Relaxed surfaces of CaTiO3 (Pnma)

Miller indices refer to the conventional cell with roughly a = 5.4 Å, b = 7.6 Å, c = 5.4 Å. A slab's termination, or an adsorbate's site, needn't be the most stable one. Unless it was free, the lattice is the bulk crystal's, which may come from another functional.

A (010) slab with Ca4O8 beyond the crystal's formula (Ca16O44Ti12), relaxed in r2SCAN:
72
Lattice="5.3597 0 0 0 10.8993 0 0 0 29.6472" pbc="T T F"
O 1.832 3.994 7.723
O 2.279 2.651 7.838
O 3.261 2.523 8.946
Ca 0.161 3.172 9.052
O 4.991 5.506 9.134
O 2.975 8.044 9.099
O 5.01 10.618 9.099
Ca 2.697 5.67 9.164
Ca 2.774 0.194 9.269
Ca 5.251 8.315 9.294
O 1.157 1.599 10.534
O 1.602 4.3 10.668
O 1.086 7.063 10.796
O 1.616 9.79 10.756
Ti 0.024 0.031 10.883
Ti 2.675 8.194 10.922
Ti 5.317 5.492 10.951
Ti 2.656 2.759 11.078
O 3.789 1.11 11.203
O 4.264 3.813 11.216
O 3.76 6.561 11.32
O 4.267 9.258 11.276
O 0.398 0.135 12.904
Ca 5.296 2.493 12.945
O 2.27 2.795 12.859
O 0.388 5.532 12.932
Ca 5.314 7.938 12.917
O 2.272 8.288 12.948
Ca 2.723 10.674 12.903
Ca 2.694 5.246 12.961
O 3.786 1.138 14.505
O 4.218 3.866 14.506
O 3.797 6.601 14.547
O 4.253 9.305 14.527
Ti 2.664 8.189 14.746
Ti 0 0 14.824
Ti 0 5.45 14.824
Ti 2.696 2.71 14.901
O 1.107 1.594 15.12
O 1.563 4.298 15.1
O 1.142 7.033 15.141
O 1.574 9.762 15.142
Ca 2.636 0.225 16.744
O 3.088 2.611 16.699
Ca 0.045 2.961 16.73
O 4.971 5.367 16.715
Ca 2.666 5.653 16.686
Ca 0.064 8.406 16.702
O 4.962 10.764 16.744
O 3.089 8.104 16.788
O 1.599 4.338 18.327
O 1.092 1.641 18.371
O 1.096 7.086 18.431
O 1.57 9.789 18.444
Ti 2.703 8.141 18.569
Ti 2.684 2.705 18.726
Ti 0.043 5.407 18.696
Ti 5.335 10.868 18.764
O 3.743 1.109 18.891
O 4.274 3.836 18.851
O 3.757 6.599 18.979
O 4.203 9.3 19.113
Ca 0.109 2.584 20.353
Ca 2.586 10.706 20.378
O 0.35 0.281 20.548
O 2.384 2.856 20.548
Ca 2.663 5.23 20.483
O 0.369 5.394 20.513
Ca 5.198 7.727 20.595
O 2.098 8.377 20.701
O 3.08 8.248 21.81
O 3.527 6.906 21.924
